Relaxed structures: P4/mmm NbRu(101) on Pm-3m SrTl(100)

6 cells of NbRu(101) on 5 of SrTl(100), with [10-1] along [012]; the film is strained by −1.1% and −1.1% in the plane and +1.4% along its normal. The learned potential PET-MAD placed the film on the substrate, for up to three pairs of terminations. DFT then relaxed up to 6 Å on each side of the interface, with the rest of the substrate held and the rest of the film rigid, and the same atoms of each slab alone.

The interface (36 Nb, 36 Ru, 15 Sr and 15 Tl atoms), relaxed in r2SCAN+rVV10:
102
Lattice="4.033 8.0661 0 -8.0661 4.033 0 0 0 38.4" pbc="T T F"
Sr -8.064 4.031 7.443
Sr -4.031 4.031 7.443
Sr 0.002 4.031 7.443
Sr -4.031 8.064 7.443
Sr 0.002 8.064 7.443
Tl -2.015 2.018 9.279
Tl -6.048 6.052 9.279
Tl -2.015 6.052 9.279
Tl 2.018 6.052 9.279
Tl -2.015 10.085 9.279
Sr 0 0 11.412
Sr -4.033 4.033 11.412
Sr 0 4.033 11.412
Sr -4.033 8.066 11.412
Sr 0 8.066 11.412
Tl -6.034 6.015 13.268
Tl 1.961 6.141 13.266
Tl -1.917 10.003 13.351
Tl -2.019 2.103 13.473
Tl -2.087 6.047 13.457
Sr -7.905 3.977 15.11
Sr -4.272 8.087 15.138
Sr 0.04 4.282 15.412
Sr 0.075 8.114 15.57
Sr -4.098 3.886 15.714
Tl -1.591 1.967 17.006
Tl -2.273 6.258 16.957
Tl -6.262 6.094 17.106
Tl -2.34 9.691 17.249
Tl 2.331 6.341 17.262
Nb -0.339 0.542 19.312
Nb -3.672 7.265 19.337
Nb -3.075 1.87 19.412
Nb -5.671 3.348 19.447
Nb 1.698 4.496 19.437
Nb -0.907 5.919 19.411
Ru -0.605 3.273 19.636
Ru -3.335 4.58 19.638
Ru -4.021 9.953 19.633
Ru 1.366 7.281 19.728
Ru -1.317 8.604 19.69
Ru -6.005 5.935 19.763
Ru -1.665 1.215 21.718
Ru -4.357 2.553 21.745
Ru -7.053 3.888 21.726
Nb -1.992 3.9 21.733
Ru -2.308 6.601 21.712
Ru -4.997 7.946 21.738
Nb 0.677 2.54 21.797
Ru 0.368 5.239 21.751
Nb -4.648 5.263 21.8
Nb 2.719 6.603 21.788
Nb 0.021 7.937 21.815
Nb -2.666 9.281 21.773
Ru -0.636 3.272 23.89
Ru -3.305 4.611 23.89
Ru -6.003 5.963 23.903
Ru 1.392 7.303 23.905
Ru -1.304 8.65 23.907
Ru -3.985 9.99 23.9
Nb -5.665 3.296 24.148
Nb 1.738 4.627 24.149
Nb -0.285 0.601 24.155
Nb -2.967 1.956 24.154
Nb -0.959 5.961 24.164
Nb -3.632 7.314 24.154
Ru -1.375 1.773 26.318
Ru -4.064 3.118 26.318
Nb 0.978 3.118 26.318
Ru -6.752 4.462 26.318
Nb -1.711 4.462 26.318
Nb -4.4 5.806 26.318
Ru 0.642 5.806 26.318
Ru -2.047 7.151 26.318
Nb 2.994 7.151 26.318
Ru -4.736 8.495 26.318
Nb 0.306 8.495 26.318
Nb -2.383 9.839 26.318
Nb 0.012 1.179 28.581
Nb -2.677 2.523 28.581
Nb -5.366 3.868 28.581
Nb 2.028 5.212 28.581
Nb -0.66 6.556 28.581
Nb -3.349 7.901 28.581
Ru -0.321 3.878 28.692
Ru -3.009 5.222 28.692
Ru -5.698 6.566 28.692
Ru 1.696 7.911 28.692
Ru -0.993 9.255 28.692
Ru -3.682 10.599 28.692
Ru -1.329 1.861 30.684
Ru -4.017 3.205 30.684
Ru -6.706 4.55 30.684
Ru 0.688 5.894 30.684
Ru -2.001 7.239 30.684
Ru -4.69 8.583 30.684
Nb 1.019 3.203 30.931
Nb -1.669 4.548 30.931
Nb -4.358 5.892 30.931
Nb 3.036 7.236 30.931
Nb 0.347 8.581 30.931
Nb -2.341 9.925 30.931

The strained slab of P4/mmm NbRu(101) alone (36 Nb and 36 Ru atoms), relaxed in r2SCAN+rVV10:
72
Lattice="4.033 8.0661 0 -8.0661 4.033 0 0 0 25.6" pbc="T T F"
Nb -0.288 0.601 7.061
Nb -2.977 1.945 7.061
Nb -5.666 3.29 7.061
Nb 1.728 4.634 7.061
Nb -0.961 5.978 7.061
Nb -3.649 7.323 7.061
Ru -0.619 3.299 7.33
Ru -3.308 4.643 7.33
Ru -5.997 5.988 7.33
Ru 1.397 7.332 7.33
Ru -1.292 8.676 7.33
Ru -3.98 10.021 7.33
Ru -1.646 1.246 9.366
Ru -4.335 2.59 9.366
Nb 0.71 2.598 9.385
Ru -7.023 3.935 9.366
Nb -1.978 3.942 9.385
Nb -4.667 5.286 9.384
Ru 0.37 5.279 9.366
Ru -2.318 6.623 9.366
Nb 2.727 6.631 9.384
Ru -5.007 7.968 9.366
Nb 0.038 7.975 9.384
Nb -2.651 9.319 9.384
Ru -0.623 3.291 11.527
Ru -3.311 4.636 11.527
Ru -6 5.98 11.527
Ru 1.394 7.324 11.527
Ru -1.295 8.669 11.527
Ru -3.984 10.013 11.527
Nb -0.278 0.621 11.778
Nb -2.967 1.965 11.778
Nb -5.655 3.31 11.778
Nb 1.739 4.654 11.778
Nb -0.95 5.998 11.778
Nb -3.639 7.343 11.778
Ru -1.37 1.795 13.95
Ru -4.059 3.139 13.95
Nb 0.983 3.14 13.95
Ru -6.747 4.484 13.95
Nb -1.706 4.484 13.95
Nb -4.395 5.828 13.95
Ru 0.646 5.828 13.95
Ru -2.042 7.173 13.95
Nb 2.999 7.173 13.95
Ru -4.731 8.517 13.95
Nb 0.31 8.517 13.95
Nb -2.378 9.861 13.95
Nb 0.016 1.201 16.213
Nb -2.672 2.545 16.213
Nb -5.361 3.889 16.213
Nb 2.033 5.234 16.213
Nb -0.656 6.578 16.213
Nb -3.344 7.922 16.213
Ru -0.316 3.9 16.323
Ru -3.005 5.244 16.323
Ru -5.693 6.588 16.323
Ru 1.701 7.933 16.323
Ru -0.988 9.277 16.323
Ru -3.677 10.621 16.323
Ru -1.324 1.883 18.316
Ru -4.013 3.227 18.316
Ru -6.701 4.572 18.316
Ru 0.693 5.916 18.316
Ru -1.996 7.26 18.316
Ru -4.685 8.605 18.316
Nb 1.024 3.225 18.563
Nb -1.665 4.569 18.563
Nb -4.353 5.914 18.563
Nb 3.041 7.258 18.563
Nb 0.352 8.602 18.563
Nb -2.337 9.947 18.563

The interface (36 Nb, 36 Ru, 15 Sr and 15 Tl atoms), relaxed in r2SCAN+rVV10:
102
Lattice="4.033 8.0661 0 -8.0661 4.033 0 0 0 38.4" pbc="T T F"
Tl -2.008 2.014 7.033
Tl -6.041 6.046 7.033
Tl -2.008 6.046 7.033
Tl 2.025 6.047 7.033
Tl -2.008 10.08 7.033
Sr -8.06 4.034 8.991
Sr -4.027 4.034 8.991
Sr 0.006 4.034 8.991
Sr -4.027 8.067 8.991
Sr 0.006 8.067 8.991
Tl -2.012 2.018 10.946
Tl -6.045 6.051 10.946
Tl -2.012 6.051 10.946
Tl 2.021 6.051 10.946
Tl -2.012 10.084 10.946
Sr 0.009 0.037 12.878
Sr -4.07 3.985 12.902
Sr 0.049 4.079 12.913
Sr -4.028 8.043 12.878
Sr -0.001 8.064 12.935
Tl -1.939 2.08 14.803
Tl -2.117 5.974 14.817
Tl -6.02 6.047 14.854
Tl 2.23 6.082 14.91
Tl -2.211 10.078 14.911
Sr -0.012 8.03 16.717
Sr 0.102 4.279 16.82
Sr -4.121 3.764 16.859
Sr 0.014 0.26 16.991
Sr -4.024 7.883 16.996
Nb 2.678 6.743 19.719
Nb -2.64 9.565 19.712
Nb 0.724 2.734 19.788
Nb -1.993 4.138 19.795
Nb -4.713 5.508 19.779
Ru -1.656 1.433 19.942
Ru -2.316 6.848 19.943
Nb 0.026 8.176 19.899
Ru -4.317 2.826 19.989
Ru -7.038 4.101 19.991
Ru 0.333 5.447 19.982
Ru -5.015 8.187 19.99
Nb -0.332 0.742 22.088
Nb -2.996 2.115 22.112
Nb -5.701 3.444 22.105
Ru -0.657 3.44 22.072
Ru -3.342 4.802 22.076
Nb 1.702 4.793 22.104
Ru -6.032 6.137 22.083
Nb -0.999 6.125 22.108
Nb -3.667 7.489 22.087
Ru 1.371 7.475 22.078
Ru -1.336 8.828 22.077
Ru -4.014 10.166 22.066
Ru -1.643 1.459 24.218
Ru -4.335 2.806 24.221
Ru -7.025 4.152 24.219
Ru 0.369 5.494 24.219
Ru -2.32 6.843 24.218
Ru -5.005 8.178 24.218
Nb 0.712 2.821 24.503
Nb -1.977 4.165 24.5
Nb -4.663 5.508 24.509
Nb 2.731 6.849 24.507
Nb 0.041 8.198 24.499
Nb -2.653 9.542 24.507
Nb -0.038 1.319 26.648
Nb -2.727 2.663 26.648
Nb -5.415 4.007 26.648
Ru -0.374 4.007 26.648
Ru -3.063 5.352 26.648
Nb 1.979 5.352 26.648
Ru -5.751 6.696 26.648
Nb -0.71 6.696 26.648
Nb -3.399 8.04 26.648
Ru 1.643 8.04 26.648
Ru -1.046 9.385 26.648
Ru -3.735 10.729 26.648
Nb 1.013 3.413 28.911
Nb -1.676 4.757 28.911
Nb -4.365 6.102 28.911
Nb 3.029 7.446 28.911
Nb 0.341 8.79 28.911
Nb -2.348 10.135 28.911
Ru -1.336 2.079 29.022
Ru -4.025 3.423 29.022
Ru -6.714 4.767 29.022
Ru 0.68 6.112 29.022
Ru -2.008 7.456 29.022
Ru -4.697 8.8 29.022
Ru -0.328 4.095 31.014
Ru -3.016 5.439 31.014
Ru -5.705 6.784 31.014
Ru 1.689 8.128 31.014
Ru -1 9.473 31.014
Ru -3.688 10.817 31.014
Nb 0.004 1.404 31.262
Nb -2.685 2.749 31.262
Nb -5.373 4.093 31.262
Nb 2.02 5.437 31.262
Nb -0.668 6.782 31.262
Nb -3.357 8.126 31.262
